Relaxed structures: SrYPt2P2

One point defect at a time was put into SrYPt2P2: Y vacancy; Pt-on-Y antisite; B interstitial. The perfect cell has 24 atoms. Its lattice was held, and the atoms relaxed.

A neutral Y vacancy in SrYPt2P2 (P-3m1), 24-atom cell, relaxed in r2SCAN:
{"group": "P-3m1", "cell": {"a": 8.231, "c": 8.376}, "sites": [["P", "2d", "1/3", "2/3", 0.739], ["P", "6i", 0.1677, 0.3353, 0.2683], ["Pt", "2d", "1/3", "2/3", 0.2686], ["Pt", "6i", 0.1651, 0.3302, 0.7279], ["Sr", "1a", 0, 0, 0], ["Sr", "3e", 0, 0.5, 0], ["Y", "3f", 0, 0.5, 0.5]]}

A neutral Y vacancy in SrYPt2P2 (P-3m1), 24-atom cell, relaxed in PBEsol:
{"group": "P-3m1", "cell": {"a": 8.178, "c": 8.281}, "sites": [["P", "2d", "1/3", "2/3", 0.7369], ["P", "6i", 0.1672, 0.3344, 0.2707], ["Pt", "2d", "1/3", "2/3", 0.2675], ["Pt", "6i", 0.1652, 0.3304, 0.7282], ["Sr", "1a", 0, 0, 0], ["Sr", "3e", 0, 0.5, 0], ["Y", "3f", 0, 0.5, 0.5]]}

A neutral Pt-on-Y antisite in SrYPt2P2 (P-3m1), 24-atom cell, relaxed in r2SCAN:
{"group": "P-3m1", "cell": {"a": 8.231, "c": 8.376}, "sites": [["P", "2d", "1/3", "2/3", 0.7353], ["P", "6i", 0.1692, 0.3384, 0.2593], ["Pt", "1b", 0, 0, 0.5], ["Pt", "2d", "1/3", "2/3", 0.2734], ["Pt", "6i", 0.1602, 0.3205, 0.712], ["Sr", "1a", 0, 0, 0], ["Sr", "3e", 0, 0.5, 0], ["Y", "3f", 0, 0.5, 0.5]]}

A neutral Pt-on-Y antisite in SrYPt2P2 (P-3m1), 24-atom cell, relaxed in PBEsol:
{"group": "P-3m1", "cell": {"a": 8.178, "c": 8.281}, "sites": [["P", "2d", "1/3", "2/3", 0.734], ["P", "6i", 0.1685, 0.337, 0.2617], ["Pt", "1b", 0, 0, 0.5], ["Pt", "2d", "1/3", "2/3", 0.2732], ["Pt", "6i", 0.1612, 0.3223, 0.7129], ["Sr", "1a", 0, 0, 0], ["Sr", "3e", 0, 0.5, 0], ["Y", "3f", 0, 0.5, 0.5]]}

A neutral B interstitial in SrYPt2P2 (P-3m1), 24-atom cell, relaxed in r2SCAN:
25
Lattice="4.1157 -7.1286 0 4.1157 7.1286 0 0 0 8.3764" pbc="T T T"
Sr 2.073 3.573 0.013
Sr 2.057 -3.532 0.08
Sr 0.027 -0.017 0.08
Sr 4.156 0.023 0.155
P 4.072 4.727 2.072
P 4.08 -2.362 2.196
P 2.052 1.15 2.196
P 6.144 1.171 2.211
Pt 4.16 -4.727 2.267
Pt 6.156 -1.219 2.324
Pt 4.08 2.376 2.324
Pt 1.99 -1.227 2.763
Y 8.007 0.201 4.16
Y 6.236 3.27 4.16
Y 2.089 3.582 4.17
Y 4.132 0.01 4.285
B 1.626 -1.437 4.764
Pt 4.24 4.824 5.983
P 4.131 -4.744 6.24
Pt 4.228 -2.381 6.205
P 6.255 -1.176 6.164
Pt 6.17 1.186 6.244
Pt 2.11 1.288 6.205
P 4.167 2.441 6.164
P 2.281 -1.059 6.477

A neutral B interstitial in SrYPt2P2 (P-3m1), 24-atom cell, relaxed in PBEsol:
25
Lattice="4.0892 -7.0828 0 4.0892 7.0828 0 0 0 8.2807" pbc="T T T"
Sr 2.065 3.553 0.011
Sr 2.04 -3.514 0.081
Sr 0.021 -0.018 0.081
Sr 4.131 0.024 0.153
P 4.05 4.699 2.056
Pt 4.13 -4.698 2.228
P 4.054 -2.346 2.177
P 2.04 1.143 2.177
P 6.109 1.166 2.193
Pt 6.117 -1.207 2.3
Pt 4.057 2.36 2.3
Pt 1.982 -1.217 2.681
Y 7.962 0.204 4.124
Y 6.202 3.252 4.124
Y 2.07 3.556 4.128
Y 4.105 0.009 4.243
B 1.633 -1.418 4.684
Pt 4.222 4.799 5.919
Pt 4.19 -2.368 6.137
P 6.214 -1.176 6.085
Pt 2.089 1.271 6.137
P 4.134 2.428 6.085
P 4.101 -4.715 6.162
Pt 6.126 1.176 6.187
P 2.254 -1.059 6.421
